Relaxed point defects in LiIn5Te8 (P-42m)

Each is one defect in a periodic cell, named by the atoms that it adds and removes. Nearby atoms may have rearranged, and its site needn't be the most stable one. Unless it was free, the lattice is the bulk crystal's, which may come from another functional.

One Te vacancy (In25Li5Te39), relaxed in r2SCAN+rVV10:
69
Lattice="6.2279 -12.4557 0 6.2279 18.6836 0 18.6836 -24.9115 12.6052" pbc="T T T"
Li 6.207 6.169 0.261
Te 7.855 -14.099 1.391
Te 7.893 -7.882 1.408
Te 4.532 -4.57 1.41
Te 10.802 -4.496 1.435
Te 7.931 -1.68 1.426
Te 10.797 1.622 1.423
Te 4.589 1.665 1.404
Te 7.981 4.522 1.428
Te 10.763 7.924 1.458
Te 7.878 10.788 1.465
In 9.344 -12.46 3.05
In 6.237 -9.32 3.091
In 12.479 -9.342 3.072
In 9.338 -6.2 3.058
In 6.23 -3.134 3.054
In 9.335 -0.002 3.115
In 15.582 -0.009 3.108
In 12.47 3.085 3.068
In 9.369 6.217 3.124
In 12.463 -3.099 3.16
Te 11.117 -7.556 4.835
Te 13.857 -17.289 4.894
Te 11.07 -13.86 4.859
Te 13.85 -11.04 4.921
Te 17.323 -7.65 4.892
Te 13.881 -4.834 4.933
Te 17.311 -1.38 4.919
Te 13.869 1.399 4.908
Te 13.893 7.653 4.875
Te 11.044 -1.387 4.953
In 15.625 -21.713 6.233
In 15.595 3.122 6.336
In 15.517 -15.543 6.368
In 15.602 -9.343 6.352
In 15.643 -3.144 6.353
Te 17.185 -23.499 7.729
Te 20.067 -7.632 7.714
Te 17.332 -4.919 7.717
Te 20.052 -1.49 7.738
Te 20.096 -20.082 7.768
Te 17.229 -17.284 7.775
Te 20.159 -13.887 7.783
Te 13.811 -13.791 7.776
Te 17.31 -11.07 7.784
Te 17.338 1.439 7.775
In 18.617 -21.794 9.524
In 15.421 -18.622 9.547
In 21.789 -24.889 9.585
In 21.858 -18.703 9.556
In 25.439 -16.024 9.559
In 18.697 -15.589 9.564
In 22.031 -12.674 9.579
In 18.859 -9.416 9.554
In 24.691 -9.141 9.61
In 21.365 -5.719 9.552
Te 23.581 -14.462 11.101
Te 22.957 -7.519 11.119
Te 23.018 -32.911 11.155
Te 23.256 -26.58 11.219
Te 20.348 -23.163 11.209
Te 23.445 -20.309 11.184
Te 20.305 -17.12 11.223
Te 20.543 -10.925 11.185
Te 26.418 -10.682 11.196
Li 24.779 -31.252 12.582
Li 24.967 -24.917 12.602
Li 31.091 -18.615 12.597
Li 24.894 -12.527 12.588
